Relaxed structures from a DFT study of Ag on Pd's site at the 1/2⟨110⟩ edge dislocation in Pd (Fm-3m)

They can include metastable forms and reference structures, such as a clean host or a free molecule. Learned potentials proposed many of the starting structures, and made any amorphous part.

The defect in the dipole's cell (AgPd743), relaxed in PBEsol with the first 506 atoms held:
744
Lattice="42.7653 0 0 0.0709 26.8455 2.3746 0 0 9.4982" pbc="T T T"
Pd 17.099 1.223 0.717
Pd 42.672 1.163 0.729
Pd 2.759 1.301 0.702
Pd 5.615 1.403 0.681
Pd 8.49 1.445 0.675
Pd 11.375 1.429 0.677
Pd 14.242 1.353 0.69
Pd 28.56 7.422 0.691
Pd 31.296 7.415 0.692
Pd 34.032 7.45 0.688
Pd 25.825 7.469 0.686
Pd 36.768 7.527 0.678
Pd 23.094 7.56 0.677
Pd 17.703 7.836 0.699
Pd 2.09 7.926 0.721
Pd 36.985 0.884 0.775
Pd 39.826 1.018 0.753
Pd 15.075 7.994 0.783
Pd 4.701 8.055 0.832
Pd 12.482 8.064 0.921
Pd 9.889 8.043 1.013
Pd 7.291 8.064 0.969
Pd 1.243 3.424 1.444
Pd 15.761 3.484 1.424
Pd 4.111 3.552 1.403
Pd 7.01 3.616 1.367
Pd 9.948 3.619 1.358
Pd 12.875 3.589 1.381
Pd 35.514 3.035 1.523
Pd 38.33 3.146 1.502
Pd 18.623 3.336 1.463
Pd 41.16 3.28 1.475
Pd 27.237 9.691 1.487
Pd 29.941 9.666 1.484
Pd 32.646 9.678 1.485
Pd 35.349 9.732 1.488
Pd 24.538 9.759 1.493
Pd 38.043 9.832 1.492
Pd 21.853 9.876 1.502
Pd 19.187 10.027 1.525
Pd 40.721 9.968 1.505
Pd 0.616 10.122 1.538
Pd 16.535 10.191 1.566
Pd 3.267 10.27 1.586
Pd 5.924 10.349 1.65
Pd 13.882 10.313 1.624
Pd 37.923 16.639 1.573
Pd 40.577 16.795 1.613
Pd 0.483 16.94 1.633
Pd 16.674 16.993 1.633
Pd 3.171 17.056 1.639
Pd 5.872 17.128 1.643
Pd 11.281 17.143 1.644
Pd 13.982 17.092 1.639
Pd 8.577 17.154 1.645
Pd 11.226 10.348 1.686
Pd 8.577 10.352 1.699
Pd 8.475 5.786 1.98
Pd 11.438 5.781 2
Pd 14.426 5.729 2.107
Pd 5.493 5.775 2.059
Pd 39.642 5.413 2.242
Pd 20.17 5.457 2.229
Pd 42.453 5.544 2.21
Pd 17.334 5.599 2.187
Pd 2.546 5.68 2.16
Pd 25.754 5.236 2.28
Pd 28.529 5.183 2.29
Pd 31.3 5.176 2.292
Pd 34.073 5.216 2.284
Pd 22.97 5.331 2.259
Pd 36.852 5.298 2.267
Pd 33.977 11.957 2.293
Pd 36.66 12.037 2.307
Pd 39.332 12.167 2.324
Pd 41.996 12.32 2.348
Pd 4.317 26.004 2.342
Pd 12.827 26.043 2.337
Pd 7.152 26.075 2.332
Pd 9.99 26.089 2.332
Pd 17.918 12.384 2.362
Pd 1.894 12.47 2.375
Pd 15.253 12.525 2.39
Pd 4.564 12.58 2.404
Pd 7.238 12.622 2.434
Pd 9.909 12.623 2.443
Pd 12.581 12.602 2.422
Pd 39.099 18.989 2.442
Pd 4.473 19.346 2.444
Pd 15.414 19.299 2.449
Pd 7.209 19.397 2.438
Pd 9.945 19.406 2.438
Pd 12.681 19.374 2.441
Pd 38.553 25.603 2.409
Pd 41.402 25.748 2.385
Pd 1.48 25.888 2.362
Pd 15.665 25.943 2.352
Pd 41.786 19.131 2.461
Pd 1.74 19.254 2.455
Pd 9.933 1.444 3.05
Pd 21.734 7.62 3.048
Pd 38.132 7.58 3.047
Pd 40.849 7.706 3.042
Pd 38.405 0.949 3.139
Pd 41.248 1.09 3.115
Pd 1.333 1.235 3.09
Pd 15.671 1.293 3.078
Pd 4.186 1.359 3.065
Pd 7.05 1.432 3.051
Pd 12.811 1.399 3.056
Pd 27.192 7.44 3.064
Pd 29.928 7.414 3.066
Pd 32.664 7.428 3.065
Pd 24.458 7.51 3.056
Pd 35.4 7.484 3.058
Pd 0.767 7.849 3.065
Pd 19.036 7.759 3.056
Pd 16.382 7.917 3.107
Pd 3.401 8 3.143
Pd 37.971 14.367 3.131
Pd 13.777 8.047 3.224
Pd 40.634 14.519 3.158
Pd 0.533 14.671 3.181
Pd 16.62 14.729 3.186
Pd 3.207 14.797 3.197
Pd 13.942 14.833 3.203
Pd 5.89 14.87 3.212
Pd 8.575 14.893 3.223
Pd 11.259 14.882 3.219
Pd 3.027 21.535 3.233
Pd 5.805 21.612 3.218
Pd 8.577 21.646 3.212
Pd 11.348 21.633 3.215
Pd 14.124 21.575 3.226
Pd 5.997 8.076 3.279
Pd 40.196 21.293 3.289
Pd 0.238 21.423 3.258
Pd 8.589 8.047 3.383
Pd 11.187 8.053 3.356
Pd 8.476 3.621 3.733
Pd 11.417 3.611 3.74
Pd 17.194 3.412 3.819
Pd 42.581 3.352 3.835
Pd 2.674 3.493 3.799
Pd 14.322 3.546 3.776
Pd 5.555 3.595 3.758
Pd 34.11 2.994 3.905
Pd 36.921 3.086 3.888
Pd 39.743 3.211 3.863
Pd 20.046 3.261 3.853
Pd 25.887 9.719 3.865
Pd 28.589 9.673 3.86
Pd 31.293 9.667 3.858
Pd 33.998 9.699 3.861
Pd 23.193 9.812 3.871
Pd 36.698 9.776 3.864
Pd 20.518 9.949 3.886
Pd 39.384 9.897 3.871
Pd 42.053 10.044 3.894
Pd 17.86 10.109 3.918
Pd 1.941 10.2 3.935
Pd 4.595 10.321 3.991
Pd 12.553 10.34 4.032
Pd 15.209 10.262 3.968
Pd 39.249 16.718 3.97
Pd 41.91 16.87 4
Pd 1.825 17.003 4.012
Pd 15.33 17.049 4.011
Pd 4.52 17.098 4.015
Pd 7.224 17.146 4.019
Pd 12.632 17.124 4.016
Pd 9.929 17.153 4.02
Pd 41.49 23.557 4.024
Pd 1.553 23.69 3.998
Pd 15.594 23.741 3.99
Pd 4.367 23.796 3.978
Pd 12.782 23.831 3.973
Pd 7.174 23.86 3.968
Pd 9.977 23.872 3.967
Pd 9.901 10.349 4.076
Pd 7.252 10.355 4.055
Pd 38.644 23.414 4.054
Pd 6.989 5.788 4.382
Pd 9.954 5.783 4.352
Pd 12.933 5.767 4.423
Pd 4.006 5.738 4.491
Pd 15.892 5.67 4.529
Pd 24.363 5.279 4.645
Pd 21.572 5.391 4.62
Pd 38.245 5.352 4.63
Pd 18.758 5.527 4.585
Pd 41.043 5.477 4.601
Pd 1.108 5.613 4.563
Pd 27.142 5.204 4.661
Pd 29.914 5.174 4.666
Pd 32.686 5.19 4.664
Pd 35.461 5.252 4.652
Pd 35.319 11.989 4.675
Pd 37.998 12.097 4.69
Pd 40.665 12.242 4.71
Pd 19.249 12.303 4.723
Pd 0.562 12.397 4.736
Pd 42.824 25.82 4.747
Pd 17.086 25.878 4.738
Pd 2.899 25.951 4.726
Pd 5.735 26.046 4.71
Pd 14.246 25.999 4.718
Pd 8.571 26.089 4.706
Pd 11.409 26.073 4.708
Pd 3.228 12.533 4.763
Pd 16.587 12.46 4.75
Pd 5.901 12.609 4.794
Pd 8.574 12.625 4.817
Pd 11.244 12.617 4.81
Pd 13.917 12.572 4.78
Pd 37.772 18.913 4.79
Pd 40.437 19.062 4.831
Pd 0.378 19.195 4.834
Pd 3.105 19.305 4.824
Pd 14.048 19.342 4.819
Pd 5.841 19.377 4.815
Pd 8.577 19.406 4.812
Pd 11.313 19.395 4.813
Pd 37.128 25.535 4.797
Pd 39.978 25.675 4.771
Pd 5.615 1.403 5.43
Pd 8.49 1.445 5.424
Pd 11.375 1.429 5.426
Pd 14.242 1.353 5.44
Pd 28.56 7.422 5.44
Pd 31.296 7.415 5.441
Pd 34.032 7.45 5.437
Pd 25.825 7.469 5.435
Pd 36.768 7.527 5.427
Pd 23.094 7.56 5.426
Pd 39.493 7.641 5.417
Pd 20.381 7.686 5.423
Pd 17.703 7.836 5.448
Pd 42.196 7.776 5.423
Pd 36.985 0.884 5.524
Pd 39.826 1.018 5.502
Pd 17.099 1.223 5.466
Pd 42.672 1.163 5.478
Pd 2.759 1.301 5.452
Pd 2.09 7.926 5.47
Pd 15.075 7.994 5.532
Pd 36.638 14.301 5.492
Pd 39.303 14.441 5.519
Pd 41.965 14.597 5.545
Pd 4.701 8.055 5.581
Pd 1.869 14.739 5.564
Pd 17.954 14.658 5.551
Pd 4.548 14.841 5.579
Pd 15.282 14.788 5.569
Pd 7.233 14.886 5.593
Pd 9.917 14.891 5.597
Pd 12.601 14.864 5.586
Pd 41.603 21.359 5.647
Pd 1.634 21.482 5.619
Pd 15.515 21.529 5.611
Pd 4.417 21.579 5.599
Pd 7.191 21.635 5.588
Pd 9.963 21.645 5.587
Pd 12.735 21.609 5.594
Pd 7.291 8.064 5.718
Pd 12.482 8.064 5.67
Pd 38.778 21.224 5.683
Pd 9.889 8.043 5.763
Pd 7.01 3.616 6.116
Pd 9.948 3.619 6.107
Pd 12.875 3.589 6.13
Pd 18.623 3.336 6.212
Pd 41.16 3.28 6.225
Pd 1.243 3.424 6.193
Pd 15.761 3.484 6.173
Pd 4.111 3.552 6.153
Pd 27.237 9.691 6.236
Pd 29.941 9.666 6.233
Pd 32.646 9.678 6.234
Pd 35.349 9.732 6.237
Pd 24.538 9.759 6.242
Pd 38.043 9.832 6.241
Pd 35.514 3.035 6.272
Pd 38.33 3.146 6.251
Pd 21.853 9.876 6.251
Pd 19.187 10.027 6.274
Pd 40.721 9.968 6.254
Pd 0.616 10.122 6.287
Pd 16.535 10.191 6.316
Pd 3.267 10.27 6.336
Pd 37.923 16.639 6.322
Pd 5.771 23.834 6.346
Pd 8.575 23.873 6.341
Pd 11.379 23.858 6.343
Pd 5.924 10.349 6.399
Pd 11.226 10.348 6.435
Pd 13.882 10.313 6.373
Pd 8.577 10.352 6.448
Pd 40.577 16.795 6.362
Pd 0.483 16.94 6.382
Pd 16.674 16.993 6.382
Pd 3.171 17.056 6.388
Pd 5.872 17.128 6.392
Pd 11.281 17.143 6.393
Pd 13.982 17.092 6.388
Pd 8.577 17.154 6.395
Pd 40.069 23.486 6.413
Pd 0.141 23.626 6.385
Pd 2.961 23.748 6.362
Pd 14.187 23.792 6.355
Pd 8.475 5.786 6.729
Pd 11.438 5.781 6.749
Pd 5.493 5.775 6.808
Pd 17.334 5.599 6.937
Pd 2.546 5.68 6.909
Pd 14.426 5.729 6.856
Pd 25.754 5.236 7.029
Pd 28.529 5.183 7.039
Pd 31.3 5.176 7.041
Pd 34.073 5.216 7.034
Pd 22.97 5.331 7.008
Pd 36.852 5.298 7.016
Pd 39.642 5.413 6.991
Pd 20.17 5.457 6.978
Pd 42.453 5.544 6.959
Pd 33.977 11.957 7.042
Pd 36.66 12.037 7.057
Pd 39.332 12.167 7.073
Pd 41.996 12.32 7.097
Pd 17.918 12.384 7.111
Pd 1.894 12.47 7.124
Pd 15.253 12.525 7.139
Pd 41.402 25.748 7.134
Pd 1.48 25.888 7.111
Pd 15.665 25.943 7.102
Pd 4.317 26.004 7.091
Pd 12.827 26.043 7.086
Pd 7.152 26.075 7.082
Pd 9.99 26.089 7.081
Pd 4.564 12.58 7.153
Pd 7.238 12.622 7.183
Pd 9.909 12.623 7.192
Pd 12.581 12.602 7.171
Pd 39.099 18.989 7.191
Pd 41.786 19.131 7.21
Pd 1.74 19.254 7.204
Pd 4.473 19.346 7.193
Pd 15.414 19.299 7.198
Pd 7.209 19.397 7.187
Pd 9.945 19.406 7.187
Pd 12.681 19.374 7.19
Pd 38.553 25.603 7.159
Pd 1.333 1.235 7.839
Pd 15.671 1.293 7.827
Pd 4.186 1.359 7.814
Pd 7.05 1.432 7.799
Pd 9.933 1.444 7.799
Pd 12.811 1.399 7.805
Pd 27.192 7.44 7.813
Pd 29.928 7.414 7.815
Pd 32.664 7.428 7.814
Pd 24.458 7.51 7.805
Pd 35.4 7.484 7.807
Pd 21.734 7.62 7.797
Pd 38.132 7.58 7.796
Pd 40.849 7.706 7.791
Pd 0.767 7.849 7.814
Pd 19.036 7.759 7.804
Pd 38.405 0.949 7.887
Pd 41.248 1.09 7.864
Pd 16.382 7.917 7.856
Pd 3.401 8 7.892
Pd 37.971 14.367 7.88
Pd 40.634 14.519 7.907
Pd 0.533 14.671 7.93
Pd 16.62 14.729 7.935
Pd 3.207 14.797 7.946
Pd 13.777 8.047 7.973
Pd 5.997 8.076 8.028
Pd 13.942 14.833 7.953
Pd 5.89 14.87 7.961
Pd 8.575 14.893 7.972
Pd 11.259 14.883 7.968
Pd 40.196 21.293 8.038
Pd 0.238 21.423 8.007
Pd 3.027 21.535 7.982
Pd 5.805 21.612 7.967
Pd 8.577 21.646 7.961
Pd 11.348 21.633 7.964
Pd 14.124 21.575 7.975
Pd 8.589 8.047 8.132
Pd 11.187 8.053 8.105
Pd 2.674 3.493 8.548
Pd 14.322 3.546 8.525
Pd 5.555 3.595 8.507
Pd 8.476 3.621 8.482
Pd 11.417 3.611 8.489
Pd 36.921 3.086 8.637
Pd 39.743 3.211 8.612
Pd 20.046 3.261 8.602
Pd 17.194 3.412 8.568
Pd 42.581 3.352 8.584
Pd 25.887 9.719 8.614
Pd 28.589 9.673 8.609
Pd 31.293 9.667 8.607
Pd 33.998 9.699 8.61
Pd 23.193 9.812 8.62
Pd 36.698 9.776 8.613
Pd 20.518 9.949 8.635
Pd 39.384 9.897 8.62
Pd 42.053 10.044 8.642
Pd 34.11 2.994 8.654
Pd 17.86 10.109 8.667
Pd 1.941 10.2 8.684
Pd 4.595 10.321 8.74
Pd 15.209 10.262 8.717
Pd 39.249 16.718 8.719
Pd 41.91 16.87 8.749
Pd 1.553 23.69 8.748
Pd 15.594 23.741 8.739
Pd 4.367 23.796 8.727
Pd 12.782 23.831 8.722
Pd 7.174 23.86 8.717
Pd 9.977 23.872 8.716
Pd 9.901 10.349 8.825
Pd 12.553 10.34 8.781
Pd 7.252 10.355 8.804
Pd 1.825 17.003 8.761
Pd 15.33 17.049 8.76
Pd 4.52 17.098 8.764
Pd 7.224 17.146 8.768
Pd 12.632 17.124 8.765
Pd 9.929 17.153 8.769
Pd 38.644 23.414 8.804
Pd 41.49 23.557 8.773
Pd 6.989 5.788 9.131
Pd 9.954 5.783 9.101
Pd 4.006 5.738 9.24
Pd 12.933 5.767 9.172
Pd 18.758 5.527 9.334
Pd 1.108 5.613 9.312
Pd 15.892 5.67 9.278
Pd 27.142 5.204 9.41
Pd 29.914 5.174 9.415
Pd 32.686 5.19 9.413
Pd 24.363 5.279 9.394
Pd 35.461 5.252 9.401
Pd 21.572 5.391 9.368
Pd 38.245 5.352 9.379
Pd 41.043 5.477 9.35
Pd 35.319 11.989 9.424
Pd 37.998 12.097 9.438
Pd 40.665 12.242 9.459
Pd 19.249 12.303 9.472
Pd 0.562 12.397 9.485
Pd 3.228 12.533 9.512
Pd 16.587 12.46 9.499
Pd 5.901 12.609 9.543
Pd 13.917 12.572 9.529
Pd 37.772 18.913 9.539
Pd 37.128 25.535 9.546
Pd 39.978 25.675 9.52
Pd 42.824 25.82 9.496
Pd 17.086 25.878 9.487
Pd 2.899 25.951 9.474
Pd 5.735 26.046 9.459
Pd 14.246 25.999 9.467
Pd 8.571 26.089 9.455
Pd 11.409 26.073 9.457
Pd 8.574 12.625 9.566
Pd 11.244 12.617 9.559
Pd 40.437 19.062 9.58
Pd 0.378 19.195 9.583
Pd 3.105 19.305 9.573
Pd 14.048 19.342 9.568
Pd 5.841 19.377 9.564
Pd 8.577 19.406 9.561
Pd 11.313 19.395 9.562
Pd 39.493 7.641 10.166
Pd 20.381 7.686 10.172
Pd 42.196 7.776 10.172
Pd 36.638 14.301 10.241
Pd 39.303 14.441 10.268
Pd 41.965 14.597 10.294
Pd 1.869 14.739 10.313
Pd 17.954 14.658 10.3
Pd 4.548 14.841 10.328
Pd 15.282 14.788 10.318
Pd 7.233 14.886 10.342
Pd 9.917 14.891 10.346
Pd 12.601 14.864 10.335
Pd 4.417 21.579 10.348
Pd 7.191 21.635 10.337
Pd 9.963 21.645 10.336
Pd 12.735 21.609 10.343
Pd 38.778 21.224 10.432
Pd 41.603 21.359 10.396
Pd 1.634 21.482 10.368
Pd 15.515 21.529 10.36
Pd 0.141 23.626 11.134
Pd 2.961 23.748 11.111
Pd 5.771 23.834 11.095
Pd 14.187 23.792 11.104
Pd 8.575 23.873 11.09
Pd 11.379 23.858 11.092
Pd 40.069 23.486 11.162
Pd 19.951 1.073 0.744
Pd 28.476 0.742 0.792
Pd 31.318 0.738 0.797
Pd 25.64 0.809 0.783
Pd 34.152 0.784 0.792
Pd 22.797 0.93 0.766
Pd 29.904 2.947 1.536
Pd 27.1 2.981 1.53
Pd 32.708 2.966 1.535
Pd 24.289 3.066 1.515
Pd 21.465 3.19 1.492
Pd 24.653 16.537 1.535
Pd 27.313 16.468 1.471
Pd 32.613 16.463 1.457
Pd 35.271 16.509 1.52
Pd 22.004 16.693 1.584
Pd 19.348 16.853 1.617
Pd 28.67 18.768 2.14
Pd 31.27 18.766 2.131
Pd 33.861 18.744 2.245
Pd 28.609 11.932 2.286
Pd 31.293 11.928 2.283
Pd 25.925 11.975 2.301
Pd 23.246 12.075 2.317
Pd 20.579 12.222 2.337
Pd 26.075 18.738 2.281
Pd 36.459 18.837 2.374
Pd 23.478 18.886 2.393
Pd 20.829 19.045 2.447
Pd 27.079 25.408 2.442
Pd 24.207 25.522 2.426
Pd 35.702 25.475 2.435
Pd 21.357 25.656 2.399
Pd 18.508 25.806 2.375
Pd 18.134 19.184 2.457
Pd 29.97 25.385 2.453
Pd 32.843 25.396 2.451
Pd 24.221 0.862 3.149
Pd 21.376 0.998 3.13
Pd 18.525 1.149 3.106
Pd 27.286 14.208 3.083
Pd 29.957 14.194 3.063
Pd 32.628 14.2 3.074
Pd 35.303 14.25 3.103
Pd 24.612 14.277 3.115
Pd 21.947 14.418 3.14
Pd 29.895 0.729 3.168
Pd 27.058 0.767 3.162
Pd 32.734 0.753 3.17
Pd 35.569 0.829 3.16
Pd 19.286 14.579 3.166
Pd 16.907 21.474 3.248
Pd 22.541 21.206 3.318
Pd 37.348 21.156 3.334
Pd 19.706 21.347 3.277
Pd 25.449 21.069 3.416
Pd 34.419 21.051 3.428
Pd 28.495 21.035 3.533
Pd 31.44 21.033 3.516
Pd 28.637 16.468 3.818
Pd 31.287 16.465 3.81
Pd 31.305 2.949 3.91
Pd 25.696 3.017 3.898
Pd 28.502 2.956 3.908
Pd 22.879 3.124 3.878
Pd 25.982 16.485 3.884
Pd 33.942 16.475 3.863
Pd 23.329 16.61 3.936
Pd 36.598 16.566 3.923
Pd 20.678 16.775 3.977
Pd 18.014 16.927 4.001
Pd 21.259 23.469 4.043
Pd 18.417 23.615 4.014
Pd 27.017 23.211 4.111
Pd 29.961 23.203 4.144
Pd 32.891 23.209 4.132
Pd 24.123 23.321 4.078
Pd 35.781 23.282 4.094
Pd 29.97 18.774 4.491
Pd 32.566 18.749 4.553
Pd 27.376 18.753 4.571
Pd 27.267 11.948 4.668
Pd 29.951 11.927 4.657
Pd 32.635 11.936 4.661
Pd 24.584 12.017 4.684
Pd 21.912 12.145 4.701
Pd 24.782 18.805 4.717
Pd 35.157 18.775 4.689
Pd 22.16 18.967 4.803
Pd 19.487 19.117 4.83
Pd 16.777 19.245 4.828
Pd 28.516 25.381 4.817
Pd 31.406 25.379 4.828
Pd 34.275 25.428 4.82
Pd 25.646 25.451 4.806
Pd 22.785 25.582 4.788
Pd 19.932 25.732 4.762
Pd 28.622 14.198 5.444
Pd 31.293 14.193 5.438
Pd 28.476 0.74 5.541
Pd 31.313 0.732 5.543
Pd 25.641 0.809 5.532
Pd 34.15 0.784 5.541
Pd 22.801 0.927 5.514
Pd 19.952 1.073 5.492
Pd 25.948 14.234 5.475
Pd 33.966 14.216 5.462
Pd 23.278 14.342 5.503
Pd 20.617 14.499 5.528
Pd 18.304 21.413 5.636
Pd 23.976 21.134 5.726
Pd 35.895 21.095 5.748
Pd 21.116 21.278 5.67
Pd 26.968 21.045 5.839
Pd 29.975 21.034 5.904
Pd 32.926 21.033 5.859
Pd 21.465 3.19 6.241
Pd 27.312 16.471 6.222
Pd 29.964 16.465 6.178
Pd 32.614 16.462 6.206
Pd 29.904 2.946 6.284
Pd 27.1 2.981 6.279
Pd 32.707 2.965 6.283
Pd 24.289 3.066 6.263
Pd 24.654 16.54 6.287
Pd 35.271 16.509 6.269
Pd 22.005 16.693 6.333
Pd 19.348 16.854 6.366
Pd 37.215 23.344 6.448
Pd 22.688 23.394 6.435
Pd 19.836 23.544 6.403
Pd 17.004 23.681 6.376
Pd 28.482 23.198 6.504
Pd 31.431 23.201 6.519
Pd 34.341 23.235 6.49
Pd 25.566 23.258 6.47
Pd 28.673 18.761 6.888
Pd 31.271 18.763 6.881
Pd 28.609 11.931 7.035
Pd 31.293 11.927 7.031
Pd 33.861 18.744 6.995
Pd 26.082 18.761 7.018
Pd 25.924 11.975 7.05
Pd 23.246 12.075 7.067
Pd 20.579 12.223 7.086
Pd 36.459 18.837 7.122
Pd 23.48 18.886 7.145
Pd 21.36 25.656 7.149
Pd 18.508 25.806 7.124
Pd 20.831 19.045 7.197
Pd 18.135 19.184 7.206
Pd 27.079 25.413 7.185
Pd 29.956 25.371 7.197
Pd 32.842 25.396 7.201
Pd 24.218 25.511 7.172
Pd 35.703 25.475 7.184
Pd 27.285 14.206 7.832
Pd 29.959 14.189 7.811
Pd 32.629 14.199 7.823
Pd 29.895 0.731 7.917
Pd 27.058 0.767 7.913
Pd 32.732 0.751 7.918
Pd 35.568 0.829 7.908
Pd 24.221 0.865 7.898
Pd 21.377 0.998 7.878
Pd 18.526 1.149 7.854
Pd 35.303 14.25 7.852
Pd 24.611 14.279 7.864
Pd 21.946 14.419 7.89
Pd 19.286 14.579 7.915
Pd 19.706 21.347 8.026
Pd 16.907 21.474 7.997
Pd 25.446 21.078 8.133
Pd 22.542 21.207 8.069
Pd 37.348 21.156 8.083
Pd 28.477 21.03 8.244
Pd 34.419 21.051 8.177
Pd 31.438 21.031 8.27
Pd 25.696 3.018 8.647
Pd 22.879 3.125 8.627
Pd 25.981 16.489 8.629
Pd 28.643 16.453 8.565
Pd 31.288 16.464 8.559
Pd 33.942 16.475 8.612
Pd 28.502 2.957 8.657
Pd 31.305 2.95 8.659
Pd 23.329 16.615 8.686
Pd 36.598 16.566 8.672
Pd 20.678 16.775 8.727
Pd 18.014 16.927 8.75
Pd 24.127 23.321 8.829
Pd 35.781 23.282 8.843
Pd 21.26 23.469 8.793
Pd 18.417 23.615 8.763
Pd 27.019 23.223 8.858
Pd 29.95 23.195 8.891
Pd 32.889 23.207 8.882
Pd 29.97 18.773 9.241
Pd 27.38 18.727 9.309
Pd 32.566 18.748 9.303
Pd 27.267 11.947 9.417
Pd 29.951 11.925 9.406
Pd 32.635 11.936 9.41
Pd 24.584 12.018 9.433
Pd 21.911 12.145 9.45
Pd 35.157 18.775 9.439
Pd 24.79 18.817 9.468
Pd 22.788 25.582 9.534
Pd 19.933 25.731 9.511
Pd 22.162 18.968 9.552
Pd 19.486 19.117 9.579
Pd 16.776 19.245 9.577
Pd 28.516 25.383 9.571
Pd 31.401 25.377 9.574
Pd 34.274 25.427 9.569
Pd 25.647 25.453 9.558
Pd 25.949 14.233 10.223
Pd 28.623 14.195 10.194
Pd 31.293 14.193 10.188
Pd 33.966 14.216 10.212
Pd 23.277 14.342 10.251
Pd 20.616 14.499 10.277
Pd 21.113 21.278 10.419
Pd 18.303 21.413 10.385
Pd 23.975 21.138 10.473
Pd 35.896 21.095 10.497
Ag 26.971 21.039 10.595
Pd 32.928 21.032 10.606
Pd 29.966 21.036 10.65
Pd 29.963 16.468 10.928
Pd 17.003 23.681 11.125
Pd 34.341 23.235 11.239
Pd 25.554 23.273 11.227
Pd 37.215 23.344 11.197
Pd 22.687 23.394 11.183
Pd 19.834 23.543 11.152
Pd 28.5 23.217 11.265
Pd 31.428 23.201 11.264
